Relaxed structures: R-3m ScAlCO(01-12) on Cmcm InI(010)

2 cells of ScAlCO(01-12) on 3 of InI(010), with [2-1-10] along [101]; the film is strained by +4.0% and −1.0% in the plane and −0.4% along its normal. The learned potential PET-MAD placed the film on the substrate, for up to three pairs of terminations. DFT then relaxed up to 6 Å on each side of the interface, with the rest of the substrate held and the rest of the film rigid, and the same atoms of each slab alone.

The interface (32 Al, 32 C, 24 I, 24 In, 32 O and 32 Sc atoms), relaxed in r2SCAN+rVV10:
176
Lattice="4.711 4.8519 0 -9.422 4.8519 0 0 0 60.48" pbc="T T F"
In -8.236 4.851 6.994
In -3.525 4.851 6.994
In 1.186 4.851 6.994
I -1.167 2.431 7.567
I -5.878 7.283 7.567
I -1.167 7.283 7.567
I -8.241 4.852 10.202
I -3.53 4.852 10.202
I 1.182 4.852 10.202
In -1.184 2.416 10.782
In -5.895 7.268 10.782
In -1.184 7.268 10.782
In -3.533 2.426 13.297
In 1.178 2.426 13.297
In -3.533 7.278 13.297
I -5.889 4.852 13.885
I -1.178 4.852 13.885
I 3.533 4.852 13.885
I -3.533 2.426 16.505
I 1.178 2.426 16.505
I -3.533 7.278 16.505
In -5.889 4.852 17.093
In -1.178 4.852 17.093
In 3.533 4.852 17.093
In -8.244 4.852 19.611
In -3.533 4.852 19.611
In 1.178 4.852 19.611
I -1.178 2.426 20.2
I -5.889 7.278 20.2
I -1.178 7.278 20.2
I -8.244 4.852 22.819
I -3.533 4.852 22.819
I 1.178 4.852 22.819
In -1.178 2.426 23.407
In -5.889 7.278 23.407
In -1.178 7.278 23.407
In -3.522 7.19 25.807
In 1.122 2.91 25.901
In -3.104 2.453 26.25
I -6.052 4.767 26.321
I 3.555 4.779 26.618
I -0.845 5.272 26.725
I -4.023 6.977 29.055
In -5.634 4.342 29.172
I -2.817 2.94 29.449
I 1.011 1.817 29.797
In -1.384 0.766 31.24
In 0.81 4.199 31.591
Al -3.94 6.606 31.746
Al -6.298 4.172 31.828
O -2.745 5.348 32.108
O -5.069 2.939 32.158
C -5.713 5.987 32.425
C -3.377 8.409 32.417
Sc -3.371 3.638 33.023
Sc -1.067 6.08 32.985
Sc -8.026 5.935 33.057
Sc -5.658 8.234 33.115
C -0.898 1.057 33.602
C 1.512 3.379 33.69
O -1.571 4.167 34.159
O 0.78 6.568 34.159
Al -0.348 2.865 34.429
Al 2.017 5.285 34.437
Al -5.474 5.721 34.404
Al -3.114 8.175 34.404
O -4.229 4.44 34.757
O -1.891 6.883 34.788
C -7.295 5.169 35.126
C -4.93 7.587 35.14
Sc -0.155 0.252 35.809
Sc -4.805 2.606 35.799
Sc 2.195 2.668 35.809
Sc -2.448 5.054 35.803
C -0.094 2.604 36.448
C 2.274 5.035 36.446
O -3.11 3.308 36.916
O -0.751 5.729 36.918
Al -7.008 4.904 37.111
Al -4.654 7.329 37.116
Al -1.882 2.01 37.244
Al 0.475 4.429 37.241
O -5.784 3.594 37.454
O -3.429 6.02 37.454
C -6.443 6.738 37.885
C -4.087 9.164 37.885
Sc 0.667 1.827 38.554
Sc -4.045 4.253 38.554
Sc 3.023 4.253 38.554
Sc -1.689 6.679 38.554
C -1.643 1.772 39.226
C 0.712 4.198 39.226
O -4.661 2.485 39.654
O -2.306 4.911 39.654
Al -6.198 6.511 39.873
Al -3.842 8.937 39.873
Al -1.075 3.583 40.005
Al 1.281 6.009 40.005
O -4.97 5.181 40.224
O -2.614 7.607 40.224
C -7.984 5.899 40.654
C -5.629 8.325 40.654
Sc -0.874 0.989 41.324
Sc -5.586 3.414 41.324
Sc 1.482 3.415 41.324
Sc -3.23 5.84 41.324
C -0.829 3.359 41.995
C 1.527 5.785 41.995
O -3.847 4.072 42.423
O -1.491 6.498 42.423
Al -7.739 5.673 42.643
Al -5.383 8.098 42.643
Al -2.616 2.744 42.775
Al -0.26 5.17 42.775
O -6.511 4.342 42.993
O -4.155 6.768 42.993
C -0.103 0.208 43.424
C 2.252 2.634 43.424
Sc -0.059 2.576 44.093
Sc -4.771 5.001 44.093
Sc 2.296 5.002 44.093
Sc -2.416 7.427 44.093
C -2.37 2.52 44.765
C -0.014 4.946 44.765
O -5.388 3.233 45.193
O -3.032 5.659 45.193
Al -9.28 4.834 45.412
Al -6.925 7.26 45.412
Al -1.801 4.332 45.545
Al 0.554 6.757 45.545
O -5.696 5.93 45.763
O -3.341 8.356 45.763
C 0.711 1.795 46.193
C 3.067 4.221 46.193
Sc -1.6 1.737 46.863
Sc -6.313 4.162 46.863
Sc 0.755 4.163 46.863
Sc -3.957 6.588 46.863
C -1.555 4.107 47.534
C 0.8 6.533 47.534
O -4.573 4.82 47.962
O -2.218 7.246 47.962
Al 0.956 1.569 48.182
Al 3.312 3.995 48.182
Al -3.342 3.493 48.314
Al -0.987 5.919 48.314
O -7.238 5.106 48.517
O -4.883 7.532 48.517
C -0.815 0.945 48.959
C 1.541 3.371 48.959
Sc -0.764 3.299 49.616
Sc 1.592 5.725 49.616
Sc -5.562 5.813 49.591
Sc -3.206 8.239 49.591
C -3.088 3.269 50.319
C -0.732 5.695 50.319
O -6.136 3.981 50.694
O -3.78 6.407 50.694
Al -0.607 0.74 50.993
Al -4.873 2.665 51.03
Al 1.749 3.166 50.993
Al -2.518 5.091 51.03
O -6.442 6.691 51.294
O -4.087 9.117 51.294
C -0.099 2.629 51.717
C 2.257 5.055 51.717
Sc -2.267 2.432 52.364
Sc -6.985 4.807 52.365
Sc 0.088 4.858 52.364
Sc -4.629 7.233 52.365
C -4.68 2.502 53.061
C -2.324 4.928 53.061
O -5.347 5.56 53.401
O -2.992 7.986 53.401
Al -4.097 4.302 53.493
Al -1.742 6.727 53.493

The strained slab of R-3m ScAlCO(01-12) alone (32 Al, 32 C, 32 O and 32 Sc atoms), relaxed in r2SCAN+rVV10:
128
Lattice="4.711 4.8519 0 -9.422 4.8519 0 0 0 35.84" pbc="T T F"
Al -6.255 4.093 7.145
Al -3.901 6.518 7.144
O -5.002 2.838 7.247
O -2.648 5.261 7.246
C -5.686 5.904 7.564
C -3.328 8.327 7.565
Sc -3.358 3.586 8.27
Sc -8.088 5.992 8.272
Sc -1.007 6.017 8.269
Sc -5.734 8.417 8.272
C -0.84 0.938 8.914
C 1.516 3.363 8.915
O -1.562 4.145 9.354
O 0.792 6.569 9.354
Al -0.334 2.829 9.648
Al 2.021 5.254 9.648
Al -5.483 5.743 9.587
Al -3.128 8.169 9.587
O -4.223 4.429 9.939
O -1.869 6.855 9.941
C -7.275 5.148 10.31
C -4.92 7.574 10.31
Sc -0.167 0.259 11.009
Sc -4.806 2.606 11.032
Sc 2.189 2.685 11.01
Sc -2.448 5.03 11.033
C -0.106 2.61 11.675
C 2.251 5.035 11.675
O -3.115 3.303 12.118
O -0.759 5.73 12.118
Al -7.013 4.903 12.308
Al -4.657 7.329 12.308
Al -1.884 1.997 12.462
Al 0.472 4.423 12.462
O -5.785 3.588 12.665
O -3.43 6.014 12.665
C -6.444 6.731 13.096
C -4.089 9.157 13.096
Sc 0.666 1.821 13.765
Sc -4.046 4.246 13.765
Sc 3.022 4.247 13.765
Sc -1.691 6.672 13.765
C -1.644 1.766 14.436
C 0.711 4.191 14.436
O -4.663 2.478 14.865
O -2.307 4.904 14.865
Al -6.199 6.505 15.084
Al -3.844 8.931 15.084
Al -1.076 3.577 15.216
Al 1.28 6.003 15.216
O -4.971 5.175 15.434
O -2.615 7.601 15.434
C -7.985 5.893 15.865
C -5.63 8.319 15.865
Sc -0.875 0.982 16.535
Sc -5.587 3.408 16.534
Sc 1.481 3.408 16.535
Sc -3.232 5.834 16.534
C -0.83 3.353 17.206
C 1.525 5.779 17.206
O -3.848 4.065 17.634
O -1.493 6.491 17.634
Al -7.74 5.666 17.854
Al -5.385 8.092 17.854
Al -2.617 2.738 17.986
Al -0.262 5.164 17.986
O -6.512 4.336 18.204
O -4.156 6.762 18.204
C -0.104 0.202 18.635
C 2.251 2.628 18.635
Sc -0.061 2.57 19.304
Sc -4.773 4.995 19.304
Sc 2.295 4.995 19.304
Sc -2.417 7.421 19.304
C -2.371 2.514 19.976
C -0.016 4.94 19.976
O -5.389 3.227 20.404
O -3.034 5.653 20.404
Al -9.281 4.827 20.623
Al -6.926 7.253 20.623
Al -1.803 4.325 20.755
Al 0.553 6.751 20.755
O -5.698 5.923 20.973
O -3.342 8.349 20.973
C 0.71 1.789 21.404
C 3.066 4.215 21.404
Sc -1.602 1.731 22.074
Sc -6.314 4.156 22.073
Sc 0.754 4.157 22.074
Sc -3.958 6.582 22.073
C -1.557 4.101 22.745
C 0.799 6.527 22.745
O -4.575 4.814 23.173
O -2.219 7.24 23.173
Al 0.955 1.562 23.393
Al 3.311 3.988 23.393
Al -3.344 3.486 23.525
Al -0.988 5.912 23.525
O -7.24 5.099 23.727
O -4.884 7.525 23.727
C -0.816 0.939 24.17
C 1.539 3.365 24.17
Sc -0.765 3.292 24.827
Sc 1.59 5.718 24.827
Sc -5.563 5.806 24.802
Sc -3.208 8.232 24.802
C -3.089 3.263 25.53
C -0.734 5.689 25.53
O -6.137 3.975 25.905
O -3.782 6.401 25.905
Al -0.608 0.733 26.203
Al -4.875 2.659 26.241
Al 1.747 3.159 26.203
Al -2.519 5.085 26.241
O -6.443 6.685 26.505
O -4.088 9.111 26.505
C -0.1 2.623 26.928
C 2.255 5.049 26.928
Sc -2.268 2.426 27.575
Sc -6.986 4.801 27.576
Sc 0.087 4.852 27.575
Sc -4.631 7.227 27.576
C -4.681 2.495 28.272
C -2.325 4.921 28.272
O -5.348 5.554 28.612
O -2.993 7.98 28.612
Al -4.099 4.295 28.703
Al -1.743 6.721 28.703
